Relaxed structures: Cs2OsCl6

Films of Cs2OsCl6 were cut with (110) or (111) faces. Each has the bulk's composition, and bare surfaces. Indices refer to the conventional cell of the ordered crystal (Fm-3m). The in-plane lattice was held at the bulk's, and all atoms relaxed.

The (110) surface of Cs2OsCl6 (Fm-3m), 10.8 Å film, spin-polarized, relaxed in r2SCAN (VASP):
27
Lattice="7.2695 0 0 0 10.2807 0 0 0 23.4658" pbc="T T F"
Cl 1.973 5.14 6.46
Cl 5.296 5.14 6.46
Cl 3.635 2.777 8.115
Os 3.635 5.14 8.081
Cl 3.635 7.504 8.115
Cs 0 2.69 8.173
Cs 0 7.591 8.173
Cl 1.988 5.14 9.782
Cl 5.282 5.14 9.782
Cl 1.656 0 10.069
Cl 5.614 0 10.069
Os 0 0 11.733
Cl 0 2.363 11.733
Cs 3.635 2.576 11.733
Cs 3.635 7.705 11.733
Cl 0 7.918 11.733
Cl 1.656 0 13.396
Cl 5.614 0 13.396
Cl 1.988 5.14 13.684
Cl 5.282 5.14 13.684
Cs 0 2.69 15.293
Cs 0 7.591 15.293
Cl 3.635 2.777 15.35
Os 3.635 5.14 15.384
Cl 3.635 7.504 15.35
Cl 1.973 5.14 17.006
Cl 5.296 5.14 17.006

The (110) surface of Cs2OsCl6 (Fm-3m), 10.8 Å film, spin-polarized, relaxed in PBEsol (VASP):
27
Lattice="7.1693 0 0 0 10.139 0 0 0 23.4658" pbc="T T F"
Cl 1.929 5.069 6.554
Cl 5.241 5.069 6.554
Cs 0 2.66 8.248
Cl 3.585 2.738 8.181
Os 3.585 5.069 8.167
Cl 3.585 7.401 8.181
Cs 0 7.479 8.248
Cl 1.945 5.069 9.844
Cl 5.225 5.069 9.844
Cl 1.64 0 10.066
Cl 5.53 0 10.066
Os 0 0 11.733
Cl 0 2.336 11.733
Cs 3.585 2.508 11.733
Cs 3.585 7.631 11.733
Cl 0 7.803 11.733
Cl 1.64 0 13.399
Cl 5.53 0 13.399
Cl 1.945 5.069 13.622
Cl 5.225 5.069 13.622
Cs 0 2.66 15.218
Cs 0 7.479 15.218
Cl 3.585 2.738 15.285
Os 3.585 5.069 15.298
Cl 3.585 7.401 15.285
Cl 1.929 5.069 16.912
Cl 5.241 5.069 16.912

The (111) surface of Cs2OsCl6 (Fm-3m), 11.7 Å film, spin-polarized, relaxed in r2SCAN (VASP):
18
Lattice="7.2695 0 0 -3.6348 6.2956 0 0 0 21.7806" pbc="T T F"
Cs 0 0 6.51
Cl 3.635 0.175 6.544
Cl 1.969 3.06 6.544
Cl 5.3 3.06 6.544
Os 3.635 2.099 7.883
Cl 1.975 1.14 9.253
Cl 5.294 1.14 9.253
Cl 3.635 4.015 9.253
Cs 0 4.197 9.406
Cs 3.635 2.099 12.375
Cl 0 2.281 12.528
Cl -1.659 5.155 12.528
Cl 1.659 5.155 12.528
Os 0 4.197 13.897
Cl -1.666 3.235 15.236
Cl 1.666 3.235 15.236
Cl 0 6.12 15.236
Cs 0 0 15.271

The (111) surface of Cs2OsCl6 (Fm-3m), 11.7 Å film, spin-polarized, relaxed in PBEsol (VASP):
18
Lattice="7.1693 0 0 -3.5847 6.2088 0 0 0 21.7806" pbc="T T F"
Cs 0 0 6.598
Cl 3.585 0.163 6.603
Cl 1.933 3.023 6.603
Cl 5.236 3.023 6.603
Os 3.585 2.07 7.938
Cl 1.938 1.119 9.296
Cl 5.231 1.119 9.296
Cl 3.585 3.971 9.296
Cs 0 4.139 9.421
Cs 3.585 2.07 12.36
Cl 0 2.238 12.485
Cl -1.646 5.09 12.485
Cl 1.646 5.09 12.485
Os 0 4.139 13.843
Cs 0 0 15.183
Cl -1.651 3.186 15.178
Cl 1.651 3.186 15.178
Cl 0 6.046 15.178
